Relaxed structures from a DFT study of these cases:
- (cyclopentadienyl)tris(dimethylamido)hafnium adsorbed on a full inhibitor layer of 1,3-dimethylimidazol-2-ylidene (bound by IMe → C5H7N2* + ½ H2; 3.4 per nm²) on bare W(110)
- the reaction HfCp(NMe2)3 → C11H22HfN3* + H* (by C-H scission; HfCp(NMe2)3 = (cyclopentadienyl)tris(dimethylamido)hafnium) at a full inhibitor layer of 1,3-dimethylimidazol-2-ylidene (bound by IMe → C5H7N2* + ½ H2; 3.4 per nm²) on bare W(110)
- the reaction HfCp(NMe2)3 → Hf(C5H5)(NMe2)2* + NMe2* (HfCp(NMe2)3 = (cyclopentadienyl)tris(dimethylamido)hafnium) at a full inhibitor layer of 1,3-dimethylimidazol-2-ylidene (bound by IMe → C5H7N2* + ½ H2; 3.4 per nm²) on bare W(110)
- (cyclopentadienyl)tris(dimethylamido)hafnium adsorbed on a full inhibitor layer of 1,3-dimethylimidazol-2-ylidene (bound by IMe → C5H7N2* + ½ H2; 3.4 per nm²), less one molecule per cell, on bare W(110)
- the reaction HfCp(NMe2)3 → C11H22HfN3* + H* (by C-H scission; HfCp(NMe2)3 = (cyclopentadienyl)tris(dimethylamido)hafnium) at a full inhibitor layer of 1,3-dimethylimidazol-2-ylidene (bound by IMe → C5H7N2* + ½ H2; 3.4 per nm²), less one molecule per cell, on bare W(110)

They can include metastable forms and reference structures, such as a clean host or a free molecule. Learned potentials proposed many of the starting structures, and made any amorphous part.

A slab (C36H58HfN13W84), relaxed in r2SCAN+rVV10 with the first 42 atoms held:
192
Lattice="12.9382 0 0 -5.9863 11.47 0 0 0 30" pbc="T T F"
W 3.862 0.273 6
W 11.586 0.819 6
W 6.373 1.365 6
W 1.159 1.912 6
W 8.883 2.458 6
W 3.669 3.004 6
W -1.545 3.55 6
W 6.179 4.096 6
W 0.965 4.643 6
W 8.69 5.189 6
W 3.476 5.735 6
W -1.738 6.281 6
W 5.986 6.827 6
W 0.772 7.374 6
W 8.497 7.92 6
W 3.283 8.466 6
W -1.931 9.012 6
W 5.793 9.558 6
W 0.579 10.104 6
W -4.635 10.651 6
W 3.09 11.197 6
W 0 0 8.235
W 7.724 0.546 8.235
W 2.51 1.092 8.235
W 10.235 1.639 8.235
W 5.021 2.185 8.235
W -0.193 2.731 8.235
W 7.531 3.277 8.235
W 2.317 3.823 8.235
W 10.042 4.37 8.235
W 4.828 4.916 8.235
W -0.386 5.462 8.235
W 7.338 6.008 8.235
W 2.124 6.554 8.235
W -3.09 7.101 8.235
W 4.635 7.647 8.235
W -0.579 8.193 8.235
W 7.145 8.739 8.235
W 1.931 9.285 8.235
W -3.283 9.832 8.235
W 4.441 10.378 8.235
W -0.772 10.924 8.235
W 1.16 1.914 10.445
W 8.887 2.466 10.44
W 3.463 5.747 10.44
W -1.732 6.279 10.445
W 5.8 9.569 10.42
W 3.864 0.262 10.484
W 11.601 0.829 10.475
W 6.363 1.359 10.476
W 3.671 3.007 10.48
W -1.55 3.552 10.49
W 6.179 4.103 10.48
W 0.962 4.616 10.482
W 8.683 5.19 10.471
W 5.987 6.835 10.483
W 0.767 7.361 10.49
W 8.503 7.925 10.479
W 3.288 8.478 10.471
W -1.933 9.004 10.487
W 0.585 10.091 10.466
W -4.63 10.656 10.485
W 3.087 11.204 10.474
W 0.001 0.023 12.61
W 7.691 0.531 12.57
W 2.335 3.85 12.605
W 10.015 4.319 12.577
W 2.147 6.55 12.611
W 4.66 7.646 12.598
W -0.566 8.143 12.614
W 4.438 10.373 12.636
W 2.529 1.14 12.71
W 10.175 1.63 12.731
W 5.064 2.179 12.672
W 7.491 3.275 12.657
W 4.843 4.961 12.717
W 7.397 6.003 12.697
W -3.095 7.09 12.655
W 7.165 8.778 12.699
W 1.976 9.266 12.69
W -3.233 9.842 12.749
W -0.765 10.889 12.673
W -0.211 2.712 12.773
W -0.377 5.439 12.772
C 6.36 2.713 14.617
C 8.776 6.596 14.625
C 3.398 10.091 14.606
C 9.502 1.136 14.735
H 5.411 2.066 14.659
H 7.863 5.913 14.702
H 2.38 9.567 14.715
C -2.177 10.389 14.668
H -1.032 10.411 14.707
C 2.955 1.224 14.835
C 5.479 5.009 14.77
C 7.767 8.845 14.769
H 1.912 3.708 14.923
C -0.46 5.219 14.937
H -1.352 7.758 14.863
H 5.298 7.782 14.943
H 0.578 0.154 14.969
C -0.293 2.733 15.002
H 10.277 3.724 15.102
H 7.019 2.089 15.225
H 9.507 6.04 15.22
H 11.782 2.146 15.33
H -2.378 9.503 15.28
H 4.026 9.471 15.253
N 3.25 11.373 15.303
N 3.402 0.084 15.447
H 0.577 2.241 15.438
N 6.064 3.912 15.373
H 8.545 3.886 15.414
H 3.696 7.124 15.428
N 8.444 7.798 15.364
H 5.928 10.923 15.353
H 3.544 4.103 15.503
H 0.321 8.01 15.45
N -0.4 4.045 15.635
C 2.638 3.547 15.733
C 4.752 7.195 15.714
C -0.655 7.585 15.71
C 6.961 11.012 15.698
N 9.36 1.998 15.817
C 9.468 3.436 15.779
N 5.345 5.896 15.825
N 7.58 9.721 15.824
N 2.913 2.137 15.866
N -0.576 6.168 15.931
C 8.974 0.005 16.649
H 2.179 3.921 16.65
H -1.05 8.067 16.603
H 0.039 0.057 16.659
C 6.282 4.115 16.712
H 4.862 7.717 16.664
C 8.665 8.02 16.7
C 3.67 0.286 16.779
H 9.695 3.8 16.783
C 9.048 1.316 16.973
C 3.361 1.579 17.049
C -0.472 4.255 16.992
C 5.844 5.37 16.997
C -4.806 9.238 16.987
C -0.577 5.593 17.184
H 6.728 3.36 17.336
H -3.767 7.302 17.323
H 2.82 10.613 17.269
H 0.385 10.268 17.418
H -1.959 10.963 17.414
H 2.301 8.412 17.456
H -0.454 3.437 17.693
H 8.925 1.814 17.921
H 5.858 5.934 17.915
H -4.825 9.803 17.904
H 3.415 2.151 17.96
H 5.069 9.556 18.015
H -0.633 6.188 18.08
C 1.533 8.539 18.206
C 0.513 9.517 18.185
H 6.127 0.692 18.557
H 4.217 8.224 18.831
H 10.998 0.32 19.02
C 4.738 9.169 18.994
H 6.748 2.199 19.227
C -0.306 9.319 19.324
C 1.358 7.745 19.362
C 6.318 1.221 19.49
H 5.65 8.951 19.57
H -1.161 9.917 19.604
H 1.984 6.919 19.669
N 3.896 10.118 19.684
H 5.35 1.429 19.975
C 4.646 11.335 19.953
C 0.216 8.223 20.053
Hf 1.936 10.031 20.254
N 7.208 0.486 20.364
H 10.014 0.606 20.465
H 5.521 11.128 20.589
H -0.172 7.832 20.981
H 8.07 2.23 21.203
C 7.542 1.314 21.512
H 6.638 1.634 22.052
H 8.18 0.775 22.214
N 2.177 9.616 22.234
H 4.193 9.062 22.255
H 0.163 10.114 22.579
C 3.331 9.084 22.923
C 1.024 9.689 23.106
H 3.155 8.06 23.29
H 0.729 8.7 23.492
H 3.59 9.696 23.8
H 1.219 10.332 23.978

A slab (C36H58HfN13W84), relaxed in r2SCAN+rVV10 with the first 42 atoms held:
192
Lattice="12.9382 0 0 -5.9863 11.47 0 0 0 30" pbc="T T F"
W 3.862 0.273 6
W 11.586 0.819 6
W 6.373 1.365 6
W 1.159 1.912 6
W 8.883 2.458 6
W 3.669 3.004 6
W -1.545 3.55 6
W 6.179 4.096 6
W 0.965 4.643 6
W 8.69 5.189 6
W 3.476 5.735 6
W -1.738 6.281 6
W 5.986 6.827 6
W 0.772 7.374 6
W 8.497 7.92 6
W 3.283 8.466 6
W -1.931 9.012 6
W 5.793 9.558 6
W 0.579 10.104 6
W -4.635 10.651 6
W 3.09 11.197 6
W 0 0 8.235
W 7.724 0.546 8.235
W 2.51 1.092 8.235
W 10.235 1.639 8.235
W 5.021 2.185 8.235
W -0.193 2.731 8.235
W 7.531 3.277 8.235
W 2.317 3.823 8.235
W 10.042 4.37 8.235
W 4.828 4.916 8.235
W -0.386 5.462 8.235
W 7.338 6.008 8.235
W 2.124 6.554 8.235
W -3.09 7.101 8.235
W 4.635 7.647 8.235
W -0.579 8.193 8.235
W 7.145 8.739 8.235
W 1.931 9.285 8.235
W -3.283 9.832 8.235
W 4.441 10.378 8.235
W -0.772 10.924 8.235
W 1.161 1.915 10.443
W 8.888 2.465 10.438
W 3.461 5.746 10.436
W 5.802 9.569 10.422
W 3.867 0.264 10.483
W 11.602 0.829 10.474
W 6.364 1.358 10.475
W 3.671 3.006 10.479
W -1.55 3.552 10.49
W 6.178 4.106 10.479
W 0.959 4.617 10.482
W 8.679 5.187 10.474
W -1.739 6.279 10.453
W 5.985 6.834 10.483
W 0.765 7.361 10.489
W 8.499 7.917 10.483
W 3.287 8.479 10.469
W -1.935 9.003 10.487
W 0.584 10.093 10.464
W -4.629 10.658 10.483
W 3.09 11.204 10.474
W 0.004 0.025 12.608
W 7.692 0.53 12.57
W 7.502 3.279 12.646
W 2.338 3.851 12.602
W 10.019 4.317 12.578
W 2.152 6.55 12.608
W -3.084 7.09 12.636
W 4.662 7.646 12.591
W -0.557 8.152 12.613
W 4.44 10.37 12.635
W 2.535 1.141 12.709
W 10.182 1.625 12.732
W 5.067 2.18 12.672
W 4.852 4.961 12.71
W 7.163 8.795 12.704
W 1.974 9.266 12.683
W -3.226 9.845 12.736
W -0.763 10.891 12.675
W -0.211 2.715 12.773
W -0.376 5.442 12.781
W 7.391 6.022 12.76
H 5.427 2.118 14.649
C 6.402 2.732 14.598
H -3.253 6.603 14.649
C 8.542 6.569 14.645
C 3.381 10.072 14.593
C 9.513 1.112 14.734
C 5.566 5.049 14.737
H 2.371 9.534 14.706
C -2.209 10.374 14.675
H -1.067 10.39 14.728
C 2.952 1.217 14.833
C 7.579 8.831 14.822
H 1.94 3.731 14.929
H -1.278 7.784 14.894
H 5.252 7.791 14.906
H 0.544 0.118 14.966
C -0.267 2.745 14.999
C -0.433 5.233 14.953
H 10.321 3.695 15.131
H 7.038 2.091 15.214
H 4.018 9.46 15.239
H 11.807 2.16 15.33
N 6.148 3.946 15.343
H 8.383 5.69 15.276
H -2.433 9.481 15.27
N 3.219 11.352 15.288
H 0.604 2.246 15.425
H 8.586 3.837 15.404
H 3.606 4.062 15.441
N 8.121 7.728 15.425
N 3.362 0.067 15.453
H 3.699 7.097 15.489
H 0.37 8.028 15.536
H 5.858 11.062 15.461
N -0.363 4.053 15.64
C 2.687 3.549 15.715
C 4.767 7.201 15.713
C 6.913 11.052 15.742
N 9.388 1.964 15.826
C 9.504 3.4 15.793
N 5.407 5.923 15.804
C -0.61 7.596 15.758
N 2.907 2.131 15.863
N 7.418 9.711 15.868
N -0.536 6.175 15.956
H 2.277 3.955 16.641
H 4.92 7.739 16.649
H -1.038 8.06 16.646
C 2.933 11.447 16.628
H 0.106 0.109 16.686
C 6.316 4.128 16.691
C 3.595 0.26 16.793
H 9.707 3.765 16.802
C 8.329 7.922 16.769
C 9.028 1.282 16.969
C -0.415 4.252 17.001
C 5.862 5.377 16.98
C 3.307 1.56 17.057
C 7.88 9.173 17.054
C -0.518 5.588 17.205
H 2.723 10.583 17.233
H 6.743 3.364 17.318
H 8.764 7.163 17.397
H -2.073 10.928 17.438
H 0.297 10.266 17.533
H 2.189 8.386 17.604
H -0.385 3.428 17.693
H 8.898 1.774 17.919
H 5.846 5.926 17.906
H 3.342 2.126 17.972
H 4.975 9.552 17.999
H 7.847 9.723 17.978
H -0.567 6.175 18.107
C 0.438 9.549 18.33
C 1.445 8.56 18.369
H 6.017 0.721 18.644
H 4.137 8.246 18.869
H 10.995 0.326 18.978
C 4.673 9.187 18.995
H 6.67 2.262 19.196
C 6.269 1.295 19.535
H 5.603 8.967 19.543
C -0.346 9.422 19.503
C 1.297 7.827 19.569
N 3.871 10.161 19.697
H -1.184 10.045 19.779
H 1.923 7.012 19.901
C 4.654 11.365 19.927
H 5.336 1.521 20.077
C 0.184 8.356 20.27
Hf 1.932 10.142 20.335
N 7.224 0.607 20.378
H 10.052 0.66 20.438
H 5.537 11.149 20.548
H 8.154 2.387 21.059
H -0.18 8.017 21.228
C 7.638 1.496 21.453
H 6.772 1.858 22.029
H 8.313 0.99 22.145
H 4.268 9.269 22.284
N 2.256 9.834 22.323
H 0.257 10.35 22.732
C 3.443 9.352 22.992
C 1.147 9.968 23.244
H 3.284 8.364 23.453
H 0.878 9.009 23.715
H 3.75 10.034 23.8
H 1.381 10.673 24.056

A slab (C25H35N10W84), relaxed in r2SCAN+rVV10 with the first 42 atoms held:
154
Lattice="12.9382 0 0 -5.9863 11.47 0 0 0 25" pbc="T T F"
W 3.862 0.273 6
W 11.586 0.819 6
W 6.373 1.365 6
W 1.159 1.912 6
W 8.883 2.458 6
W 3.669 3.004 6
W -1.545 3.55 6
W 6.179 4.096 6
W 0.965 4.643 6
W 8.69 5.189 6
W 3.476 5.735 6
W -1.738 6.281 6
W 5.986 6.827 6
W 0.772 7.374 6
W 8.497 7.92 6
W 3.283 8.466 6
W -1.931 9.012 6
W 5.793 9.558 6
W 0.579 10.104 6
W -4.635 10.651 6
W 3.09 11.197 6
W 0 0 8.235
W 7.724 0.546 8.235
W 2.51 1.092 8.235
W 10.235 1.639 8.235
W 5.021 2.185 8.235
W -0.193 2.731 8.235
W 7.531 3.277 8.235
W 2.317 3.823 8.235
W 10.042 4.37 8.235
W 4.828 4.916 8.235
W -0.386 5.462 8.235
W 7.338 6.008 8.235
W 2.124 6.554 8.235
W -3.09 7.101 8.235
W 4.635 7.647 8.235
W -0.579 8.193 8.235
W 7.145 8.739 8.235
W 1.931 9.285 8.235
W -3.283 9.832 8.235
W 4.441 10.378 8.235
W -0.772 10.924 8.235
W 1.158 1.916 10.444
W 8.891 2.464 10.443
W 3.46 5.745 10.435
W 5.804 9.568 10.425
W 3.869 0.271 10.48
W 11.602 0.828 10.476
W 6.367 1.358 10.476
W 3.67 3.008 10.48
W -1.551 3.552 10.493
W 6.178 4.104 10.48
W 0.957 4.619 10.484
W 8.68 5.188 10.476
W -1.74 6.277 10.457
W 5.985 6.833 10.482
W 0.762 7.361 10.487
W 8.5 7.915 10.483
W 3.289 8.476 10.465
W -1.932 9.008 10.485
W 0.591 10.095 10.455
W -4.626 10.657 10.485
W 3.093 11.203 10.476
W 0.003 0.021 12.614
W 7.69 0.524 12.571
W 7.5 3.279 12.646
W 2.334 3.855 12.605
W 10.017 4.319 12.582
W 2.148 6.549 12.605
W -3.089 7.085 12.647
W 4.659 7.643 12.59
W -0.558 8.15 12.61
W 4.434 10.369 12.633
W 2.529 1.132 12.699
W 10.186 1.621 12.741
W 5.06 2.179 12.675
W 4.85 4.966 12.713
W 7.155 8.79 12.704
W 1.966 9.266 12.674
W -3.214 9.829 12.692
W -0.776 10.892 12.689
W -0.213 2.714 12.769
W -0.38 5.444 12.795
W 7.39 6.018 12.761
C 6.402 2.735 14.6
C 3.346 10.058 14.579
C -1.96 10.44 14.645
C 9.492 1.092 14.737
H 5.442 2.112 14.654
H -3.294 6.633 14.663
C 8.501 6.555 14.66
H 2.369 9.481 14.712
H -2.859 9.742 14.739
C 3.117 1.264 14.779
C 5.544 5.045 14.75
C 7.52 8.807 14.828
H 1.918 3.67 14.89
H 5.221 7.787 14.935
H 0.589 0.09 14.956
C -0.265 2.718 14.995
C -0.441 5.212 14.971
H -1.315 7.779 14.991
H 7.049 2.103 15.211
H 10.343 3.66 15.199
H 4.026 9.477 15.208
H -1.205 9.905 15.223
H 11.817 2.125 15.331
H 8.373 5.674 15.295
N 3.144 11.335 15.268
N 3.717 0.177 15.38
H 0.615 2.225 15.411
H 8.597 3.813 15.355
N 6.133 3.944 15.352
H 3.536 4.184 15.413
N 8.046 7.702 15.439
H 5.864 11.1 15.401
H 3.669 7.088 15.509
N -0.368 4.021 15.645
H 0.351 7.996 15.587
C 2.678 3.569 15.678
C 4.735 7.193 15.736
C 6.909 11.051 15.715
N 9.354 1.935 15.833
N 3.05 2.183 15.814
C 9.485 3.371 15.807
N 5.378 5.913 15.82
C -0.627 7.563 15.828
N 7.361 9.694 15.866
N -0.551 6.136 15.993
H 2.22 3.923 16.603
C 2.802 11.426 16.598
H 0.091 0.112 16.659
C 4.027 0.42 16.694
C 6.298 4.121 16.701
H 4.88 7.725 16.678
H -1.033 8.006 16.74
H 9.622 3.736 16.827
C 8.255 7.906 16.781
C 8.926 1.254 16.953
C 3.621 1.686 16.966
C -0.423 4.197 17.007
C 5.834 5.364 16.995
C 7.819 9.162 17.057
C -0.532 5.529 17.231
H 2.503 10.562 17.165
H 6.721 3.355 17.328
H -1.486 11.149 17.315
H 8.68 7.147 17.416
H -0.387 3.363 17.687
H 8.775 1.752 17.896
H 3.698 2.279 17.862
H 5.805 5.906 17.925
H 7.787 9.718 17.978
H -0.593 6.095 18.144

A slab (C36H58HfN13W84), relaxed in r2SCAN+rVV10 with the first 42 atoms held:
192
Lattice="12.9382 0 0 -5.9863 11.47 0 0 0 30" pbc="T T F"
W 3.862 0.273 6
W 11.586 0.819 6
W 6.373 1.365 6
W 1.159 1.912 6
W 8.883 2.458 6
W 3.669 3.004 6
W -1.545 3.55 6
W 6.179 4.096 6
W 0.965 4.643 6
W 8.69 5.189 6
W 3.476 5.735 6
W -1.738 6.281 6
W 5.986 6.827 6
W 0.772 7.374 6
W 8.497 7.92 6
W 3.283 8.466 6
W -1.931 9.012 6
W 5.793 9.558 6
W 0.579 10.104 6
W -4.635 10.651 6
W 3.09 11.197 6
W 0 0 8.235
W 7.724 0.546 8.235
W 2.51 1.092 8.235
W 10.235 1.639 8.235
W 5.021 2.185 8.235
W -0.193 2.731 8.235
W 7.531 3.277 8.235
W 2.317 3.823 8.235
W 10.042 4.37 8.235
W 4.828 4.916 8.235
W -0.386 5.462 8.235
W 7.338 6.008 8.235
W 2.124 6.554 8.235
W -3.09 7.101 8.235
W 4.635 7.647 8.235
W -0.579 8.193 8.235
W 7.145 8.739 8.235
W 1.931 9.285 8.235
W -3.283 9.832 8.235
W 4.441 10.378 8.235
W -0.772 10.924 8.235
W 1.16 1.911 10.441
W 8.886 2.465 10.444
W 3.461 5.743 10.439
W -1.732 6.274 10.447
W 5.8 9.571 10.42
W 3.866 0.261 10.484
W 11.601 0.829 10.474
W 6.363 1.36 10.475
W 3.669 3.007 10.478
W -1.551 3.553 10.49
W 6.176 4.104 10.48
W 0.961 4.615 10.483
W 8.681 5.192 10.472
W 5.987 6.838 10.484
W 0.766 7.356 10.488
W 8.504 7.924 10.48
W 3.29 8.482 10.472
W -1.933 9.002 10.488
W 0.587 10.093 10.464
W -4.629 10.652 10.485
W 3.09 11.205 10.477
W 0.006 0.02 12.611
W 7.697 0.529 12.58
W 2.324 3.848 12.609
W 10.004 4.314 12.578
W 2.137 6.527 12.617
W 4.67 7.654 12.599
W -0.58 8.119 12.612
W 4.439 10.372 12.64
W 2.527 1.137 12.701
W 10.181 1.633 12.73
W 5.061 2.184 12.669
W 7.483 3.279 12.653
W 4.838 4.97 12.707
W 7.398 6.003 12.701
W -3.089 7.087 12.655
W 7.172 8.782 12.698
W 1.983 9.268 12.689
W -0.761 10.899 12.661
W -0.215 2.705 12.766
W -0.398 5.418 12.789
W -3.222 9.845 12.75
H 1.196 7.933 13.736
C 6.326 2.718 14.608
C 8.781 6.595 14.621
C 3.34 10.105 14.578
C 9.451 1.139 14.723
H 5.383 2.069 14.663
H 7.862 5.924 14.713
H 2.368 9.52 14.709
C -2.13 10.412 14.652
H -0.987 10.422 14.701
C 2.972 1.24 14.824
C 5.473 5.029 14.766
C 7.806 8.859 14.764
H 0.573 0.146 14.941
H 1.892 3.706 14.91
C -0.314 2.701 14.987
C -0.499 5.19 14.972
H -1.305 7.769 14.959
H 5.317 7.815 14.971
H 10.244 3.694 15.11
H 6.989 2.098 15.215
H 9.513 6.035 15.211
H 4 9.536 15.241
N 3.093 11.386 15.244
H 11.769 2.1 15.314
H -2.336 9.529 15.268
N 3.454 0.112 15.427
H 0.563 2.214 15.413
N 6.039 3.92 15.362
H 3.708 7.154 15.44
N 8.471 7.804 15.355
H 5.943 10.93 15.437
H 8.525 3.913 15.469
H 3.508 4.134 15.519
N -0.432 3.999 15.639
C 2.613 3.555 15.727
C 4.761 7.222 15.728
H 0.31 7.967 15.706
C 6.997 11.019 15.712
N 9.278 1.987 15.802
C 9.44 3.421 15.797
N 5.347 5.912 15.822
C -0.684 7.54 15.843
N 7.626 9.732 15.819
N 2.92 2.149 15.852
N -0.632 6.109 15.992
C 8.689 0.009 16.559
H 2.136 3.913 16.641
H 0.142 0.077 16.661
C 6.243 4.107 16.706
H 4.846 7.727 16.692
H -1.137 7.98 16.731
C 8.689 8.018 16.692
C 3.732 0.315 16.756
H 9.703 3.752 16.803
C 8.819 1.308 16.911
C 3.392 1.6 17.029
C -0.514 4.168 17.002
C 5.825 5.367 16.993
C -4.772 9.239 16.983
H 2.366 10.64 17.143
C -0.636 5.498 17.228
H 6.647 3.334 17.338
H -3.759 7.292 17.319
H -1.816 11.019 17.375
H 0.814 9.365 17.458
H -0.489 3.333 17.681
H 3.115 6.362 17.75
H 8.642 1.794 17.856
H 3.451 2.172 17.94
H 5.807 5.909 17.922
H 1.545 7.187 17.865
H -4.802 9.792 17.906
H -0.684 6.068 18.14
H 6.168 0.993 18.204
C 2.362 6.766 18.451
C 0.469 9.605 18.478
H -0.63 9.505 18.554
H 4.047 10.393 18.753
H 1.967 5.887 19.001
N 1.027 10.751 19.09
C 6.255 0.49 19.184
H 4.906 7.032 19.301
N 2.915 7.763 19.33
H 5.219 0.308 19.527
H 10.5 0.41 19.596
C 4.44 10.781 19.696
H 5.473 10.4 19.801
H 6.721 1.186 19.891
C 4.079 7.232 20.005
Hf 1.887 9.322 20.31
H 3.871 6.274 20.519
H -0.819 7.732 20.715
H 4.454 7.94 20.746
N 3.614 10.382 20.811
C -0.102 8.206 21.367
H -0.885 10.287 21.53
H 1.359 6.574 21.781
C -0.138 9.555 21.799
C 1.043 7.595 21.931
C 4.21 10.831 22.043
H 10.32 0.457 22.066
H 5.217 10.403 22.19
C 0.987 9.78 22.621
C 1.721 8.569 22.699
H 3.605 10.551 22.905
H 1.249 10.715 23.092
H 2.642 8.416 23.243

A slab (C36H58HfN13W84), relaxed in r2SCAN+rVV10 with the first 42 atoms held:
192
Lattice="12.9382 0 0 -5.9863 11.47 0 0 0 30" pbc="T T F"
W 3.862 0.273 6
W 11.586 0.819 6
W 6.373 1.365 6
W 1.159 1.912 6
W 8.883 2.458 6
W 3.669 3.004 6
W -1.545 3.55 6
W 6.179 4.096 6
W 0.965 4.643 6
W 8.69 5.189 6
W 3.476 5.735 6
W -1.738 6.281 6
W 5.986 6.827 6
W 0.772 7.374 6
W 8.497 7.92 6
W 3.283 8.466 6
W -1.931 9.012 6
W 5.793 9.558 6
W 0.579 10.104 6
W -4.635 10.651 6
W 3.09 11.197 6
W 0 0 8.235
W 7.724 0.546 8.235
W 2.51 1.092 8.235
W 10.235 1.639 8.235
W 5.021 2.185 8.235
W -0.193 2.731 8.235
W 7.531 3.277 8.235
W 2.317 3.823 8.235
W 10.042 4.37 8.235
W 4.828 4.916 8.235
W -0.386 5.462 8.235
W 7.338 6.008 8.235
W 2.124 6.554 8.235
W -3.09 7.101 8.235
W 4.635 7.647 8.235
W -0.579 8.193 8.235
W 7.145 8.739 8.235
W 1.931 9.285 8.235
W -3.283 9.832 8.235
W 4.441 10.378 8.235
W -0.772 10.924 8.235
W 1.16 1.911 10.441
W 8.886 2.465 10.444
W 3.462 5.743 10.439
W -1.732 6.275 10.447
W 5.8 9.571 10.42
W 3.866 0.26 10.484
W 11.601 0.829 10.474
W 6.363 1.36 10.475
W 3.669 3.007 10.478
W -1.551 3.553 10.491
W 6.176 4.104 10.479
W 0.96 4.615 10.484
W 8.681 5.192 10.473
W 5.988 6.838 10.484
W 0.766 7.356 10.488
W 8.504 7.924 10.48
W 3.29 8.481 10.472
W -1.933 9.002 10.488
W 0.587 10.093 10.464
W -4.628 10.652 10.485
W 3.09 11.206 10.477
W 0.006 0.02 12.611
W 7.697 0.528 12.581
W 2.325 3.848 12.608
W 10.004 4.314 12.579
W 2.136 6.527 12.616
W 4.671 7.654 12.599
W -0.58 8.118 12.612
W 4.439 10.372 12.639
W 2.527 1.137 12.7
W 10.18 1.633 12.734
W 5.062 2.183 12.669
W 7.483 3.278 12.653
W 4.839 4.969 12.704
W 7.399 6.002 12.7
W -3.088 7.087 12.656
W 7.173 8.782 12.697
W 1.984 9.268 12.689
W -0.76 10.899 12.661
W -0.216 2.705 12.767
W -0.398 5.418 12.792
W -3.221 9.845 12.751
H 1.196 7.933 13.736
C 6.327 2.718 14.608
C 8.782 6.594 14.621
C 3.343 10.103 14.578
C 9.451 1.136 14.727
H 5.383 2.07 14.662
H 7.863 5.923 14.711
H 2.373 9.514 14.71
C -2.13 10.414 14.654
H -0.987 10.423 14.702
C 2.972 1.241 14.822
C 5.479 5.031 14.76
C 7.81 8.859 14.761
H 0.578 0.144 14.933
H 1.89 3.709 14.907
H 5.343 7.807 14.939
C -0.314 2.702 14.988
C -0.493 5.192 14.977
H -1.275 7.776 14.966
H 10.24 3.687 15.118
H 6.987 2.098 15.217
H 9.513 6.033 15.212
H 4.006 9.535 15.238
N 3.092 11.381 15.245
H 11.769 2.102 15.316
H -2.336 9.531 15.269
N 3.454 0.115 15.428
H 0.564 2.213 15.412
N 6.038 3.921 15.361
H 3.723 7.175 15.417
N 8.471 7.803 15.355
H 5.947 10.935 15.438
H 8.522 3.91 15.476
H 3.511 4.136 15.505
N -0.427 4 15.641
C 2.615 3.559 15.72
C 4.778 7.231 15.704
H 0.334 7.964 15.729
C 7.002 11.022 15.708
N 9.271 1.982 15.808
N 2.92 2.153 15.849
C 9.436 3.416 15.805
N 5.346 5.915 15.814
N 7.628 9.733 15.817
C -0.664 7.542 15.855
N -0.62 6.109 16
C 8.684 0.001 16.559
H 2.144 3.922 16.635
H 0.154 0.082 16.655
C 6.225 4.107 16.708
H 4.872 7.749 16.659
H -1.125 7.98 16.74
C 8.684 8.015 16.693
C 3.733 0.321 16.756
H 9.698 3.749 16.81
C 8.807 1.3 16.914
C 3.391 1.606 17.027
C -0.499 4.167 17.005
C 5.805 5.367 16.992
C -4.775 9.237 16.982
H 2.368 10.627 17.139
C -0.617 5.496 17.234
H 6.621 3.333 17.344
H -3.767 7.288 17.32
H -1.812 11.028 17.377
H 0.782 9.405 17.505
H -0.461 3.33 17.683
H 3.08 6.552 17.664
H 8.626 1.782 17.86
H 3.452 2.18 17.936
H 5.772 5.905 17.922
H -4.808 9.789 17.906
H 1.471 7.225 17.992
H -0.666 6.063 18.149
H 6.129 1.051 18.259
C 2.389 6.873 18.463
C 0.428 9.663 18.516
H -0.671 9.567 18.59
H 3.941 10.697 18.864
H 2.149 5.954 19.035
H 4.999 7.425 19.016
N 0.994 10.804 19.128
C 6.225 0.544 19.237
N 2.952 7.907 19.293
H 5.192 0.363 19.59
H 10.349 0.64 19.847
C 4.235 7.487 19.812
C 4.328 11.005 19.837
H 6.701 1.234 19.941
H 5.375 10.655 19.901
H 4.192 6.488 20.285
Hf 1.852 9.367 20.347
H -0.824 7.706 20.647
H 4.604 8.197 20.554
N 3.526 10.473 20.914
C -0.122 8.159 21.329
H -0.943 10.217 21.585
H 1.365 6.535 21.677
C -0.186 9.486 21.825
C 1.029 7.543 21.873
C 4.111 10.841 22.179
H 10.173 0.465 22.295
H 5.138 10.448 22.283
C 1.683 8.49 22.695
C 0.927 9.688 22.67
H 3.528 10.46 23.017
H 2.599 8.325 23.241
H 1.169 10.605 23.186
